Relaxed surfaces of LiGe2P3 (Cmc21)

Miller indices refer to the conventional cell with roughly a = 11.7 Å, b = 6.8 Å, c = 6.3 Å. A slab's termination, or an adsorbate's site, needn't be the most stable one. Unless it was free, the lattice is the bulk crystal's, which may come from another functional.

A (010) slab (16 Ge, 8 Li and 24 P atoms), relaxed in r2SCAN:
48
Lattice="6.286 0 0 0 11.5955 0 0 0 25.5267" pbc="T T F"
P 3.875 3.741 6.984
P 3.875 7.854 6.984
P 3.681 0 7.154
Li 6.154 0 7.153
Ge 5.956 3.943 7.64
Ge 5.956 7.653 7.64
P 0.918 5.798 7.693
Ge 3.229 1.939 8.303
P 0.81 2.036 8.304
Li 3.278 5.798 8.301
P 0.81 9.56 8.304
Ge 3.229 9.657 8.303
Li 0.155 5.798 10.3
Ge 0.035 1.888 10.519
P 3.96 1.982 10.55
P 3.96 9.614 10.55
Ge 0.035 9.708 10.519
P 3.966 5.798 10.654
P 0.802 0 11.518
P 0.84 3.808 11.623
P 0.84 7.787 11.623
Li 3.188 0 11.719
Ge 3.217 3.894 11.681
Ge 3.217 7.701 11.681
Li 0.045 0 13.808
Ge 0.074 3.894 13.846
Ge 0.074 7.701 13.846
P 3.983 3.808 13.903
P 3.983 7.787 13.903
P 3.945 0 14.009
P 0.823 5.798 14.873
Ge 3.178 1.888 15.008
P 0.817 1.982 14.977
P 0.817 9.614 14.977
Ge 3.178 9.708 15.008
Li 3.298 5.798 15.227
Ge 0.086 1.939 17.224
P 3.953 2.036 17.223
Li 0.135 5.798 17.226
P 3.953 9.56 17.223
Ge 0.086 9.657 17.224
P 4.061 5.798 17.834
Ge 2.813 3.943 17.887
Ge 2.813 7.653 17.887
P 0.538 0 18.372
Li 3.011 0 18.374
P 0.732 3.741 18.543
P 0.732 7.854 18.543

A (110) slab (8 Ge, 4 Li and 12 P atoms), relaxed in r2SCAN:
24
Lattice="6.286 0 0 0 6.7111 0 0 0 23.9661" pbc="T T F"
P 0.83 1.296 7.033
P 3.809 5.562 7.123
Li 0.003 5.669 7.165
Ge 2.908 0.847 7.652
P 4.027 2.297 9.005
Ge 3.164 4.47 9.046
Ge 0.118 2.122 9.062
P 0.795 4.379 9.135
P 0.756 1.039 10.97
Li 3.163 1.158 11.036
P 3.95 5.545 10.992
Ge 0.036 5.59 11.001
Li 0.02 2.247 12.93
P 3.899 2.366 12.996
Ge 3.179 4.526 12.965
P 0.807 4.571 12.974
P 3.938 5.737 14.831
Ge 3.261 1.283 14.904
Ge 0.021 5.646 14.92
P 0.884 1.108 14.961
Ge 6.051 2.558 16.314
Li 3.146 4.447 16.801
P 0.666 4.554 16.844
P 3.973 2.109 16.933

A (111) slab (12 Ge, 6 Li and 18 P atoms), relaxed in r2SCAN with the first 14 atoms held:
36
Lattice="6.7111 0 0 -3.3062 8.5803 0 0 0 26.7412" pbc="T T F"
P -1 5.685 11.154
Li 2.22 2.574 11.309
P 4.566 2.046 11.855
Li -2.121 7.644 12.148
P 2.244 7.061 12.635
Ge -1.114 3.946 12.759
P 1.099 3.422 13.335
Ge 4.516 0.382 13.541
P -0.941 8.487 14.127
Ge 2.293 5.257 14.17
P 4.445 4.638 14.602
Ge 1.213 1.693 14.952
P 5.711 1.08 15.433
Li -1.087 6.549 15.587
P -1.838 6.347 7.436
Li 2.391 6.253 7.806
P 5.263 2.876 8.154
Li 1.015 2.898 8.479
Ge -1.314 7.961 8.864
P 1.018 7.96 9.087
Ge 4.654 4.822 9.208
P 2.388 4.511 9.722
Ge 5.421 1.315 9.819
P 0.976 0.827 10.173
Ge 1.229 6.231 10.698
P 1.235 6.069 16.032
Li 4.463 3.029 16.5
Ge 2.461 7.854 16.976
P 2.07 2.426 17.058
P -1.978 7.545 17.478
Ge 1.082 4.489 17.785
P -1.056 3.907 18.641
Ge 4.337 5.683 18.709
Ge 2.067 0.759 18.857
P 1.526 7.879 19.092
P 2.092 5.81 19.538

A (001) slab (16 Ge, 8 Li and 24 P atoms), relaxed in r2SCAN with the first 12 atoms held:
48
Lattice="6.7111 0 0 0.0986 11.6804 0 0 0 26.6612" pbc="T T F"
Ge 4.519 0.036 12.568
Li 1.185 2.033 12.586
Ge 4.516 3.951 12.568
Ge 1.213 5.877 12.568
Li 4.59 7.873 12.586
Ge 1.21 9.791 12.568
P 5.55 1.993 13.345
P 2.365 4.056 13.316
P 5.711 5.811 13.345
P 2.244 7.833 13.345
P 5.77 9.896 13.316
P 2.405 11.652 13.345
P 1.776 5.164 6.955
P 6.497 5.994 7.09
P 1.6 7.317 7.115
Li 2.296 3.956 9.148
Ge 2.391 11.568 9.068
Ge 5.759 5.922 9.403
Ge 2.272 7.685 9.409
Li 5.717 9.675 9.545
P 1.251 1.836 9.937
Ge 5.789 1.928 9.918
P 4.467 7.681 10.12
P 4.441 0.082 10.216
P 4.648 3.933 10.171
P 1.388 9.725 10.226
P 1.18 5.84 10.309
Ge 5.589 5.706 15.613
Ge 2.309 11.608 15.624
Ge 5.539 1.809 15.693
Li 5.587 9.633 15.737
Ge 2.165 7.669 15.824
Li 2.064 3.819 15.894
P 4.514 3.789 16.422
P 1.232 9.752 16.452
P 4.336 0.043 16.575
P 4.455 7.494 16.566
P 0.919 1.5 16.79
P 0.844 5.935 16.839
Ge 0.994 11.206 18.363
Ge 5.291 4.244 18.532
Ge 5.944 6.743 18.57
Ge 4.36 0.62 18.906
Li 3.934 9.459 18.933
P 5.94 10.718 19.713
P 5.132 2.58 19.935
P 2.581 11.474 19.95
Li 0.374 1.018 20.751
